Relaxed structures from a DFT study of interstitial H at the Frank partial of interstitial type in Si (Fd-3m)

They can include metastable forms and reference structures, such as a clean host or a free molecule. Learned potentials proposed many of the starting structures, and made any amorphous part.

The defect in the dipole's cell (HSi624, charge +1), relaxed in r2SCAN:
625
Lattice="20.0514 -20.3168 -0.0005 20.2121 20.3168 -0.0013 0 0 15.3992" pbc="T T T"
Si 25.361 -12.393 0.02
Si 18.653 -9.755 0.016
Si 14.119 -9.158 0.001
Si 20.9 -9.009 0.038
Si 14.131 -6.767 0.041
Si 25.565 6.778 0.045
Si 18.795 9.021 0.039
Si 25.58 9.175 0.005
Si 21.043 9.769 0.017
Si 14.334 12.402 0.021
Si 25.373 -10.05 0.058
Si 27.657 -9.521 0.102
Si 27.652 -7.139 0.118
Si 20.92 -6.659 0.078
Si 29.916 -6.559 0.131
Si 23.198 -5.973 0.099
Si 16.366 -5.896 0.066
Si 23.236 -3.598 0.139
Si 16.375 -3.517 0.117
Si 11.795 -2.808 0.119
Si 18.653 -2.739 0.127
Si 21.018 2.746 0.125
Si 27.898 2.811 0.12
Si 23.292 3.529 0.107
Si 16.445 3.606 0.139
Si 23.325 5.909 0.068
Si 16.49 5.982 0.1
Si 9.776 6.562 0.132
Si 18.769 6.67 0.079
Si 12.039 7.145 0.119
Si 12.036 9.527 0.103
Si 14.32 10.059 0.059
Si 29.935 -4.162 0.173
Si 25.523 -2.892 0.165
Si 18.698 -0.367 0.191
Si 20.972 0.375 0.189
Si 14.159 2.897 0.167
Si 9.756 4.165 0.177
Si 25.508 -0.471 0.275
Si 14.169 0.475 0.279
Si 11.91 -0.293 0.424
Si 27.767 0.296 0.422
Si 8.299 -1.339 1.472
Si 31.39 1.341 1.471
Si 6.012 -1.137 1.597
Si 33.683 1.146 1.599
Si 35.845 -1.946 1.739
Si 33.734 -1.116 1.655
Si 5.954 1.124 1.655
Si 3.844 1.954 1.738
Si 37.815 1.98 1.732
Si 22.089 18.346 1.731
Si 19.942 19.156 1.749
Si 19.75 -19.149 1.75
Si 17.574 -15.995 1.832
Si 6.384 -4.768 1.84
Si 8.501 -3.634 1.839
Si 31.272 3.653 1.752
Si 33.371 4.809 1.822
Si 22.13 16.005 1.834
Si 24.12 -16.063 1.869
Si 19.766 -15.202 1.852
Si 26.444 -13.252 1.944
Si 13.104 -13.184 1.853
Si 19.76 -12.871 1.896
Si 15.286 -12.217 1.881
Si 21.994 -12.144 1.919
Si 15.281 -9.861 1.922
Si 10.808 -9.565 1.887
Si 17.508 -9.012 1.944
Si 10.852 -7.187 1.884
Si 33.329 -4.729 1.897
Si 35.624 -4.246 1.868
Si 6.364 4.739 1.898
Si 28.84 7.222 1.873
Si 22.191 9.03 1.946
Si 28.88 9.603 1.885
Si 24.419 9.886 1.923
Si 17.703 12.155 1.919
Si 24.429 12.244 1.886
Si 19.938 12.882 1.897
Si 26.611 13.223 1.864
Si 13.249 13.261 1.945
Si 19.935 15.213 1.853
Si 28.74 -10.44 2.031
Si 22.011 -9.809 1.96
Si 24.287 -9.185 1.985
Si 30.999 -7.492 2.041
Si 24.304 -6.822 2.021
Si 17.517 -6.652 1.987
Si 26.585 -6.207 2.046
Si 12.975 -6.025 1.969
Si 19.778 -5.883 2.006
Si 12.962 -3.59 2.034
Si 19.803 -3.521 2.048
Si 15.222 -2.733 2.049
Si 24.424 2.733 2.042
Si 19.872 3.53 2.048
Si 26.678 3.59 2.005
Si 19.909 5.893 2.007
Si 26.721 6.04 1.984
Si 13.105 6.21 2.048
Si 22.172 6.668 1.987
Si 15.384 6.829 2.022
Si 8.695 7.497 2.042
Si 15.407 9.192 1.986
Si 17.682 9.82 1.961
Si 10.954 10.445 2.031
Si 26.616 -3.801 2.079
Si 28.899 -3.163 2.133
Si 22.089 -2.796 2.066
Si 22.103 -0.42 2.121
Si 17.562 0.423 2.124
Si 17.586 2.799 2.067
Si 10.789 3.158 2.136
Si 13.067 3.803 2.083
Si 15.297 -0.338 2.177
Si 24.367 0.336 2.168
Si 28.807 -0.725 2.413
Si 10.874 0.72 2.424
Si 8.825 -0.069 3.334
Si 30.851 0.082 3.339
Si 5.036 -1.929 3.544
Si 34.656 1.939 3.546
Si 32.531 -1.581 3.575
Si 2.881 -1.161 3.647
Si 36.812 1.169 3.647
Si 7.153 1.595 3.575
Si 20.762 -18.344 3.679
Si 36.845 -1.144 3.662
Si 2.847 1.152 3.663
Si 18.931 18.352 3.679
Si 20.837 -16.002 3.774
Si 23.052 -15.263 3.796
Si 16.489 -15.223 3.765
Si 16.44 -12.902 3.807
Si 23.082 -12.95 3.841
Si 18.652 -12.097 3.825
Si 11.978 -10.179 3.815
Si 9.705 -6.537 3.801
Si 5.18 -4.218 3.755
Si 9.725 -4.147 3.787
Si 32.245 -3.87 3.819
Si 7.445 3.88 3.819
Si 34.537 4.229 3.751
Si 30.365 4.401 3.757
Si 30.052 6.708 3.795
Si 32.193 7.792 3.791
Si 27.736 10.252 3.814
Si 21.049 12.11 3.825
Si 27.783 12.617 3.794
Si 23.261 12.917 3.807
Si 16.613 12.96 3.841
Si 23.225 15.239 3.765
Si 16.643 15.273 3.797
Si 18.859 16.01 3.774
Si 25.361 -12.394 3.87
Si 25.373 -10.05 3.908
Si 18.651 -9.757 3.867
Si 14.136 -9.138 3.852
Si 20.898 -9.014 3.889
Si 14.138 -6.754 3.891
Si 20.914 -6.665 3.928
Si 23.191 -5.985 3.95
Si 16.371 -5.89 3.916
H 29.009 3.41 3.884
Si 23.319 5.909 3.916
Si 18.769 6.67 3.929
Si 25.553 6.787 3.892
Si 18.795 9.021 3.889
Si 25.577 9.181 3.852
Si 21.043 9.769 3.868
Si 14.32 10.058 3.909
Si 14.334 12.402 3.871
Si 27.657 -9.521 3.953
Si 27.651 -7.14 3.969
Si 29.916 -6.56 3.981
Si 29.934 -4.163 4.026
Si 23.22 -3.614 3.989
Si 16.377 -3.512 3.967
Si 25.504 -2.926 4.016
Si 11.795 -2.809 3.969
Si 18.654 -2.737 3.978
Si 18.7 -0.366 4.042
Si 20.974 0.375 4.042
Si 27.564 2.602 3.991
Si 21.019 2.747 3.979
Si 14.159 2.897 4.017
Si 23.294 3.529 3.968
Si 16.445 3.606 3.99
Si 9.757 4.165 4.026
Si 16.49 5.982 3.95
Si 9.776 6.562 3.982
Si 12.039 7.145 3.969
Si 12.036 9.527 3.953
Si 25.454 -0.517 4.126
Si 14.169 0.475 4.129
Si 11.909 -0.293 4.274
Si 27.722 0.178 4.287
Si 8.299 -1.339 5.322
Si 31.38 1.355 5.317
Si 6.012 -1.137 5.447
Si 33.673 1.153 5.448
Si 33.733 -1.11 5.505
Si 5.954 1.124 5.505
Si 19.751 -19.149 5.6
Si 35.843 -1.943 5.587
Si 3.844 1.954 5.589
Si 37.817 1.98 5.582
Si 22.089 18.346 5.581
Si 19.942 19.157 5.599
Si 24.12 -16.063 5.719
Si 17.573 -15.995 5.687
Si 19.766 -15.202 5.704
Si 13.101 -13.19 5.723
Si 19.76 -12.871 5.747
Si 15.283 -12.22 5.74
Si 10.81 -9.565 5.741
Si 10.852 -7.187 5.738
Si 6.384 -4.768 5.69
Si 33.328 -4.729 5.747
Si 35.623 -4.244 5.718
Si 8.501 -3.634 5.689
Si 31.258 3.649 5.738
Si 6.364 4.739 5.747
Si 33.363 4.801 5.696
Si 28.844 7.219 5.743
Si 28.882 9.601 5.739
Si 24.429 12.244 5.736
Si 19.938 12.882 5.747
Si 26.611 13.223 5.715
Si 19.935 15.213 5.703
Si 22.13 16.005 5.684
Si 26.443 -13.253 5.795
Si 21.994 -12.145 5.769
Si 15.28 -9.863 5.776
Si 22.011 -9.81 5.811
Si 24.286 -9.186 5.836
Si 17.507 -9.013 5.797
Si 17.516 -6.652 5.838
Si 12.976 -6.025 5.821
Si 26.721 6.041 5.806
Si 22.172 6.668 5.838
Si 22.191 9.03 5.796
Si 15.407 9.192 5.836
Si 17.682 9.82 5.811
Si 24.419 9.886 5.774
Si 17.703 12.155 5.769
Si 13.249 13.261 5.794
Si 28.739 -10.44 5.881
Si 30.999 -7.492 5.891
Si 24.302 -6.824 5.872
Si 26.583 -6.21 5.898
Si 19.778 -5.883 5.858
Si 26.613 -3.805 5.936
Si 12.962 -3.59 5.885
Si 19.803 -3.521 5.9
Si 22.089 -2.796 5.919
Si 15.223 -2.733 5.9
Si 24.421 2.732 5.911
Si 17.585 2.799 5.918
Si 19.872 3.53 5.901
Si 26.673 3.595 5.931
Si 13.067 3.803 5.933
Si 19.909 5.893 5.858
Si 13.105 6.21 5.898
Si 15.384 6.829 5.872
Si 8.694 7.497 5.892
Si 10.954 10.445 5.881
Si 28.894 -3.17 5.99
Si 22.105 -0.42 5.977
Si 15.297 -0.338 6.027
Si 24.37 0.336 6.034
Si 17.562 0.423 5.975
Si 10.789 3.158 5.986
Si 28.806 -0.741 6.297
Si 10.874 0.72 6.274
Si 8.825 -0.07 7.184
Si 30.858 0.084 7.181
Si 5.036 -1.929 7.394
Si 32.532 -1.583 7.424
Si 7.153 1.595 7.425
Si 34.656 1.943 7.394
Si 20.762 -18.344 7.529
Si 2.881 -1.161 7.497
Si 36.844 -1.142 7.511
Si 2.847 1.152 7.513
Si 36.811 1.171 7.495
Si 18.93 18.353 7.528
Si 20.838 -16.002 7.625
Si 23.053 -15.263 7.647
Si 16.488 -15.222 7.62
Si 5.18 -4.218 7.605
Si 9.725 -4.147 7.637
Si 29.961 4.183 7.64
Si 34.538 4.233 7.62
Si 32.132 7.73 7.646
Si 27.783 12.616 7.644
Si 23.225 15.239 7.615
Si 16.642 15.274 7.646
Si 18.859 16.011 7.623
Si 16.443 -12.901 7.661
Si 23.082 -12.95 7.691
Si 25.36 -12.394 7.72
Si 18.654 -12.095 7.677
Si 11.958 -10.223 7.666
Si 18.652 -9.755 7.719
Si 14.119 -9.158 7.703
Si 20.9 -9.01 7.739
Si 14.132 -6.767 7.742
Si 9.704 -6.537 7.653
Si 32.244 -3.871 7.668
Si 7.445 3.88 7.669
Si 29.997 6.571 7.654
Si 25.566 6.779 7.738
Si 18.795 9.021 7.739
Si 25.58 9.175 7.699
Si 21.043 9.769 7.717
Si 27.737 10.252 7.667
Si 21.049 12.11 7.675
Si 14.334 12.402 7.72
Si 23.261 12.917 7.657
Si 16.613 12.96 7.691
Si 25.373 -10.051 7.759
Si 27.657 -9.522 7.803
Si 27.652 -7.141 7.82
Si 20.919 -6.659 7.779
Si 29.916 -6.561 7.833
Si 23.198 -5.974 7.8
Si 16.366 -5.896 7.767
Si 23.235 -3.599 7.841
Si 16.376 -3.517 7.818
Si 11.795 -2.809 7.82
Si 18.653 -2.739 7.829
Si 21.017 2.746 7.833
Si 27.899 2.809 7.827
Si 23.29 3.528 7.831
Si 16.445 3.606 7.841
Si 23.326 5.909 7.764
Si 16.49 5.982 7.8
Si 9.776 6.562 7.832
Si 18.769 6.67 7.779
Si 12.039 7.145 7.819
Si 12.036 9.527 7.803
Si 14.32 10.059 7.758
Si 29.934 -4.166 7.88
Si 25.522 -2.894 7.869
Si 18.699 -0.367 7.893
Si 20.973 0.375 7.896
Si 14.159 2.897 7.868
Si 9.756 4.165 7.876
Si 25.508 -0.473 7.984
Si 14.169 0.475 7.979
Si 11.909 -0.293 8.124
Si 27.77 0.291 8.135
Si 8.299 -1.339 9.172
Si 31.388 1.353 9.17
Si 6.012 -1.138 9.297
Si 33.677 1.15 9.295
Si 19.75 -19.149 9.449
Si 35.844 -1.944 9.436
Si 33.735 -1.112 9.353
Si 5.953 1.124 9.355
Si 3.844 1.954 9.439
Si 37.816 1.98 9.431
Si 22.088 18.346 9.431
Si 19.942 19.156 9.448
Si 17.573 -15.995 9.539
Si 6.384 -4.769 9.539
Si 8.501 -3.634 9.539
Si 31.191 3.651 9.534
Si 33.31 4.788 9.537
Si 22.13 16.004 9.534
Si 24.121 -16.063 9.569
Si 19.766 -15.202 9.555
Si 26.444 -13.253 9.644
Si 13.088 -13.203 9.566
Si 19.761 -12.871 9.598
Si 15.27 -12.227 9.587
Si 21.994 -12.144 9.619
Si 15.275 -9.87 9.624
Si 10.808 -9.571 9.59
Si 17.503 -9.016 9.646
Si 10.854 -7.192 9.586
Si 33.329 -4.729 9.596
Si 35.624 -4.245 9.568
Si 6.364 4.739 9.598
Si 28.838 7.216 9.587
Si 22.192 9.029 9.645
Si 28.886 9.595 9.588
Si 24.422 9.883 9.622
Si 17.703 12.155 9.618
Si 24.43 12.241 9.584
Si 19.938 12.882 9.596
Si 26.611 13.222 9.564
Si 13.25 13.261 9.644
Si 19.935 15.213 9.553
Si 28.74 -10.44 9.731
Si 22.012 -9.809 9.661
Si 24.287 -9.183 9.686
Si 30.999 -7.493 9.742
Si 24.305 -6.82 9.722
Si 17.516 -6.654 9.688
Si 26.585 -6.204 9.748
Si 12.975 -6.028 9.67
Si 19.778 -5.882 9.707
Si 12.962 -3.592 9.734
Si 19.806 -3.519 9.749
Si 15.222 -2.735 9.75
Si 26.726 3.606 9.738
Si 19.912 5.893 9.707
Si 26.72 6.044 9.669
Si 13.105 6.21 9.748
Si 22.176 6.667 9.687
Si 15.385 6.83 9.722
Si 8.695 7.497 9.742
Si 15.407 9.193 9.685
Si 17.682 9.82 9.661
Si 10.954 10.445 9.732
Si 26.619 -3.796 9.784
Si 28.898 -3.154 9.837
Si 22.094 -2.79 9.769
Si 22.116 -0.414 9.825
Si 17.562 0.423 9.825
Si 24.463 2.744 9.751
Si 17.585 2.799 9.769
Si 10.789 3.158 9.835
Si 19.872 3.53 9.753
Si 13.066 3.803 9.783
Si 15.297 -0.339 9.877
Si 24.382 0.348 9.879
Si 28.813 -0.716 10.132
Si 10.874 0.72 10.123
Si 8.825 -0.069 11.034
Si 30.864 0.08 11.032
Si 5.035 -1.929 11.244
Si 34.655 1.942 11.241
Si 32.536 -1.584 11.273
Si 2.88 -1.161 11.347
Si 36.809 1.171 11.344
Si 7.152 1.595 11.275
Si 20.761 -18.344 11.379
Si 36.844 -1.143 11.361
Si 2.846 1.152 11.363
Si 18.929 18.353 11.377
Si 20.84 -16.003 11.473
Si 23.054 -15.263 11.496
Si 16.472 -15.225 11.464
Si 16.437 -12.904 11.506
Si 23.083 -12.949 11.541
Si 18.649 -12.097 11.525
Si 11.956 -10.228 11.515
Si 9.704 -6.539 11.501
Si 5.18 -4.218 11.455
Si 9.724 -4.149 11.486
Si 32.246 -3.871 11.518
Si 7.446 3.88 11.519
Si 29.963 4.17 11.479
Si 34.515 4.232 11.45
Si 29.991 6.561 11.499
Si 32.125 7.725 11.492
Si 27.738 10.25 11.514
Si 21.049 12.109 11.525
Si 27.782 12.614 11.493
Si 23.263 12.914 11.506
Si 16.613 12.96 11.54
Si 23.225 15.237 11.465
Si 16.642 15.273 11.496
Si 18.859 16.011 11.473
Si 25.361 -12.393 11.57
Si 25.374 -10.049 11.608
Si 18.651 -9.757 11.567
Si 14.117 -9.161 11.551
Si 20.899 -9.009 11.588
Si 14.131 -6.769 11.591
Si 20.92 -6.659 11.628
Si 23.199 -5.972 11.649
Si 16.366 -5.897 11.616
Si 23.326 5.91 11.616
Si 16.491 5.982 11.65
Si 18.771 6.67 11.628
Si 25.56 6.784 11.591
Si 18.795 9.021 11.589
Si 25.579 9.177 11.551
Si 21.044 9.769 11.567
Si 14.32 10.059 11.608
Si 14.335 12.402 11.57
Si 27.657 -9.52 11.652
Si 27.653 -7.138 11.669
Si 29.916 -6.557 11.681
Si 29.935 -4.159 11.726
Si 23.238 -3.596 11.689
Si 16.377 -3.517 11.667
Si 25.525 -2.888 11.717
Si 11.795 -2.81 11.669
Si 18.654 -2.738 11.678
Si 18.702 -0.366 11.742
Si 20.977 0.377 11.742
Si 21.03 2.748 11.678
Si 27.896 2.821 11.671
Si 14.158 2.896 11.717
Si 23.31 3.529 11.668
Si 16.443 3.606 11.69
Si 9.757 4.165 11.726
Si 9.776 6.562 11.681
Si 12.039 7.145 11.669
Si 12.037 9.527 11.653
Si 25.514 -0.467 11.829
Si 14.168 0.475 11.829
Si 11.909 -0.294 11.974
Si 27.773 0.303 11.977
Si 8.299 -1.339 13.021
Si 31.391 1.355 13.017
Si 6.012 -1.138 13.146
Si 33.678 1.15 13.144
Si 33.737 -1.112 13.203
Si 5.953 1.124 13.205
Si 19.749 -19.149 13.3
Si 35.846 -1.945 13.287
Si 3.844 1.954 13.288
Si 37.814 1.98 13.28
Si 22.088 18.346 13.281
Si 19.941 19.156 13.298
Si 24.121 -16.063 13.418
Si 17.573 -15.995 13.378
Si 19.766 -15.202 13.401
Si 13.087 -13.202 13.411
Si 19.761 -12.871 13.444
Si 15.271 -12.226 13.434
Si 10.808 -9.57 13.438
Si 10.853 -7.191 13.435
Si 6.383 -4.768 13.389
Si 33.329 -4.73 13.446
Si 35.624 -4.245 13.418
Si 8.501 -3.634 13.388
Si 31.192 3.652 13.376
Si 6.364 4.739 13.447
Si 33.311 4.789 13.382
Si 28.838 7.217 13.431
Si 28.886 9.596 13.437
Si 24.43 12.241 13.436
Si 19.938 12.882 13.446
Si 26.611 13.223 13.413
Si 19.935 15.213 13.402
Si 22.13 16.004 13.383
Si 26.444 -13.252 13.494
Si 21.995 -12.143 13.468
Si 15.275 -9.869 13.472
Si 22.012 -9.808 13.509
Si 24.287 -9.183 13.534
Si 17.503 -9.015 13.494
Si 17.516 -6.654 13.536
Si 12.974 -6.028 13.519
Si 26.72 6.044 13.519
Si 22.175 6.668 13.537
Si 22.192 9.029 13.495
Si 15.407 9.193 13.535
Si 17.682 9.82 13.51
Si 24.422 9.883 13.474
Si 17.703 12.155 13.468
Si 13.25 13.261 13.494
Si 28.74 -10.44 13.58
Si 30.999 -7.492 13.59
Si 24.306 -6.82 13.57
Si 26.586 -6.203 13.596
Si 19.778 -5.882 13.556
Si 26.62 -3.795 13.631
Si 12.962 -3.592 13.583
Si 19.806 -3.519 13.598
Si 22.094 -2.79 13.616
Si 15.222 -2.734 13.598
Si 24.464 2.744 13.599
Si 17.586 2.799 13.616
Si 19.872 3.53 13.596
Si 26.726 3.607 13.585
Si 13.066 3.803 13.632
Si 19.912 5.893 13.557
Si 13.105 6.21 13.597
Si 15.385 6.83 13.571
Si 8.695 7.498 13.591
Si 10.954 10.446 13.581
Si 28.899 -3.152 13.685
Si 22.116 -0.414 13.673
Si 15.297 -0.339 13.726
Si 24.382 0.349 13.724
Si 17.562 0.423 13.673
Si 10.789 3.158 13.685
Si 28.812 -0.713 13.974
Si 10.874 0.72 13.973
Si 8.825 -0.07 14.884
Si 30.864 0.08 14.877
Si 5.036 -1.928 15.093
Si 32.536 -1.585 15.122
Si 7.153 1.595 15.125
Si 34.655 1.941 15.092
Si 20.76 -18.344 15.229
Si 2.881 -1.161 15.196
Si 36.843 -1.144 15.212
Si 2.846 1.152 15.213
Si 36.811 1.17 15.196
Si 18.929 18.353 15.228
Si 20.838 -16.002 15.322
Si 23.053 -15.263 15.345
Si 16.491 -15.221 15.309
Si 9.704 -6.536 15.349
Si 5.18 -4.218 15.305
Si 9.724 -4.146 15.335
Si 29.96 4.183 15.316
Si 34.541 4.233 15.279
Si 29.995 6.571 15.343
Si 32.13 7.731 15.337
Si 27.782 12.618 15.342
Si 23.225 15.238 15.314
Si 16.643 15.273 15.346
Si 18.859 16.01 15.323
Si 16.444 -12.9 15.351
Si 23.082 -12.95 15.39
Si 18.655 -12.095 15.373
Si 11.957 -10.222 15.363
Si 32.246 -3.872 15.368
Si 7.445 3.88 15.369
Si 27.736 10.254 15.36
Si 21.049 12.11 15.375
Si 23.262 12.917 15.356
Si 16.613 12.959 15.39
